Relaxed surfaces of Rb2LiSbF6 (Fm-3m)

Miller indices refer to the conventional cell with roughly a = 8.6 Å. A slab's termination, or an adsorbate's site, needn't be the most stable one. Unless it was free, the lattice is the bulk crystal's, which may come from another functional.

A (100) slab (18 F, 3 Li, 6 Rb and 3 Sb atoms), relaxed in r2SCAN+rVV10 with the first 10 atoms held:
30
Lattice="6.0168 0 0 0 6.0168 0 0 0 26.6029" pbc="T T F"
Li 0 0 12.205
F 1.457 1.457 12.205
F 4.56 1.457 12.205
Sb 3.008 3.008 12.205
F 1.457 4.56 12.205
F 4.56 4.56 12.205
F 0 0 14.265
Rb 3.008 0 14.332
Rb 0 3.008 14.332
F 3.008 3.008 14.398
Sb 0 0 7.675
F 1.462 1.462 8.106
F 4.555 1.462 8.106
Li 3.008 3.008 8.149
F 1.462 4.555 8.106
F 4.555 4.555 8.106
F 0 0 9.679
Rb 3.008 0 9.995
Rb 0 3.008 9.995
F 3.008 3.008 10.02
Sb 0 0 16.509
F 1.543 1.543 16.648
F 4.473 1.543 16.648
F 1.543 4.473 16.648
F 4.473 4.473 16.648
Li 3.008 3.008 16.875
Rb 3.008 0 18.621
Rb 0 3.008 18.621
F 0 0 18.661
F 3.008 3.008 18.763

A (110) slab (24 F, 4 Li, 8 Rb and 4 Sb atoms), relaxed in r2SCAN+rVV10 with the first 16 atoms held:
40
Lattice="6.0168 0 0 0 8.5091 0 0 0 28.0277" pbc="T T F"
Li 3.008 0 12.51
Rb 0 2.127 12.51
F 3.008 2.061 12.51
Sb 3.008 4.255 12.51
Rb 0 6.382 12.51
F 3.008 6.448 12.51
F 1.551 0 13.967
F 4.466 0 13.967
F 1.457 4.255 14.061
F 4.56 4.255 14.061
Sb 0 0 15.518
Rb 3.008 2.127 15.518
F 0 2.194 15.518
Li 0 4.255 15.518
F 0 6.315 15.518
Rb 3.008 6.382 15.518
F 4.203 0 8.451
F 1.445 4.255 8.485
Sb 0.003 0 9.336
Rb 2.889 2.256 9.373
Rb 2.889 6.253 9.373
F 5.826 2.04 9.699
Li 0.138 4.255 9.676
F 5.826 6.469 9.699
F 4.422 4.255 10.737
F 1.466 0 10.941
F 4.835 0 10.936
F 1.298 4.255 11.229
F 1.711 0 16.798
F 1.542 4.255 17.086
F 4.19 4.255 17.092
F 4.603 0 17.291
F 3.199 2.215 18.329
F 3.199 6.294 18.329
Li 2.871 0 18.351
Rb 0.12 1.999 18.655
Sb 3.006 4.255 18.692
Rb 0.12 6.51 18.655
F 1.563 0 19.542
F 4.823 4.255 19.577

A (210) slab (36 F, 6 Li, 12 Rb and 6 Sb atoms), relaxed in r2SCAN+rVV10 with the first 24 atoms held:
60
Lattice="8.5091 0 0 -4.2545 9.5135 0 0 0 27.3756" pbc="T T F"
F 4.255 3.746 11.755
F 0 3.865 11.815
Rb -2.127 8.562 11.785
Rb 2.127 8.562 11.785
F 4.255 0.981 12.677
F -2.061 5.708 12.736
Li 0 5.708 12.736
F 2.061 5.708 12.736
Sb 4.255 5.708 12.736
F 0 0.922 12.796
Rb 2.127 2.854 13.688
Rb 6.382 2.854 13.688
F 0 7.551 13.658
F 4.255 7.67 13.718
Li 0 0 14.639
F 2.061 0 14.639
Sb 4.255 0 14.639
F 6.448 0 14.639
F 0 4.786 14.58
F 4.255 4.727 14.699
F 0 1.843 15.561
F 4.255 1.962 15.62
Rb -2.127 6.659 15.591
Rb 2.127 6.659 15.591
Rb 6.141 1.285 8.173
F -0.145 5.802 8.205
Sb -0.125 7.755 8.662
F 1.912 7.541 8.888
F -0.225 2.992 9.032
F 4.429 3.037 9.043
F -2.245 7.595 9.088
Li 4.395 7.828 9.289
Rb 2.195 4.661 9.59
F 3.863 9.48 9.631
Rb 6.338 4.778 9.887
F 0.068 9.447 9.923
F -0.109 6.95 10.485
Li 4.152 2.135 10.666
F 4.149 6.652 10.652
Sb 0.076 1.942 10.801
F 6.495 2.005 10.938
F 2.297 2.146 10.913
F 2.014 3.704 16.438
F 6.212 3.562 16.462
Sb -0.076 3.766 16.575
Li 4.357 3.573 16.71
F 0.106 8.57 16.724
F 4.363 8.272 16.89
Rb 2.171 0.93 17.489
F 4.187 5.774 17.453
F 0.391 5.741 17.745
Rb 6.314 1.047 17.785
Li -0.141 7.393 18.087
F 0.225 2.716 18.344
F 4.08 2.671 18.333
F -2.01 7.626 18.287
F 2.343 7.681 18.488
Sb 4.379 7.467 18.714
Rb 2.368 4.423 19.202
F -4.11 9.42 19.171

A (111) slab (36 F, 6 Li, 12 Rb and 6 Sb atoms), relaxed in r2SCAN+rVV10 with the first 22 atoms held:
60
Lattice="6.0168 0 0 0 10.4215 0 0 0 30.6382" pbc="T T F"
Li 3.008 1.737 12.863
Li 0 6.948 12.863
Rb 0 0 14.091
F 3.008 0.054 14.053
F 1.551 2.578 14.053
F 4.466 2.578 14.053
Rb 3.008 5.211 14.091
F 0 5.265 14.053
F 1.457 7.789 14.053
F 4.56 7.789 14.053
Sb 0 3.474 15.319
Sb 3.008 8.685 15.319
Rb 3.008 1.737 16.547
Rb 0 6.948 16.547
F 0 1.683 16.586
F 1.551 4.369 16.586
F 4.466 4.369 16.586
F 3.008 6.893 16.586
F 1.457 9.58 16.586
F 4.56 9.58 16.586
Li 0 0 17.775
Li 3.008 5.211 17.775
Li 0 4.234 8.27
F 1.479 5.202 8.537
F 4.538 5.202 8.537
F 0 2.699 9.015
Rb 0 7.443 9.04
Rb 3.008 1.786 9.355
F 3.008 7.178 9.427
F 1.471 9.727 9.376
F 4.545 9.727 9.376
Sb 3.008 5.342 10.076
Sb 0 0.314 10.396
F 1.535 6.153 11.414
F 4.482 6.153 11.414
F 0 9.029 11.483
Rb 3.008 8.776 11.646
F 3.008 3.299 11.736
Rb 0 3.567 11.726
F 1.537 0.773 11.826
F 4.48 0.773 11.826
F 1.537 6.175 18.812
F 4.48 6.175 18.812
Rb 0 3.381 18.913
F 3.008 3.649 18.902
Rb 3.008 8.593 18.992
F 1.535 0.795 19.224
F 4.482 0.795 19.224
F 0 8.34 19.155
Sb 0 6.634 20.242
Sb 3.008 1.605 20.562
F 3.008 10.191 21.211
Rb 3.008 5.162 21.283
F 1.471 7.642 21.262
F 4.545 7.642 21.262
F 0 4.249 21.623
Rb 0 9.926 21.599
F 1.479 1.745 22.101
F 4.538 1.745 22.101
Li 0 2.714 22.369
